Relaxed crystal structures

Pa5Si3 (P63/mcm), relaxed in r2SCAN:
{"group": "P6_3/mcm", "cell": {"a": 8.486, "c": 5.889}, "sites": [["Pa", "4d", "1/3", "2/3", 0], ["Pa", "6g", 0.2705, 0, 0.25], ["Si", "6g", 0.6223, 0, 0.25]]}

Zr5Si3 (I4/mcm), relaxed in r2SCAN:
{"group": "I4/mcm", "cell": {"a": 6.998, "c": 12.485}, "sites": [["Zr", "4c", 0, 0, 0], ["Zr", "16l", 0.1663, 0.6663, 0.1473], ["Si", "4a", 0, 0, 0.25], ["Si", "8h", 0.373, 0.873, 0]]}

Th5Si3 (P63/mcm), relaxed in r2SCAN:
{"group": "P6_3/mcm", "cell": {"a": 8.897, "c": 6.331}, "sites": [["Th", "4d", "1/3", "2/3", 0], ["Th", "6g", 0.2591, 0, 0.25], ["Si", "6g", 0.6165, 0, 0.25]]}

Tc5Si3 (Pbam), relaxed in r2SCAN:
{"group": "Pbam", "cell": {"a": 5.161, "b": 9.806, "c": 4.204}, "sites": [["Tc", "2c", 0, 0.5, 0], ["Tc", "4g", 0.1661, 0.2355, 0], ["Tc", "4h", 0.337, 0.3793, 0.5], ["Si", "2a", 0, 0, 0], ["Si", "4h", 0.3528, 0.1183, 0.5]]}
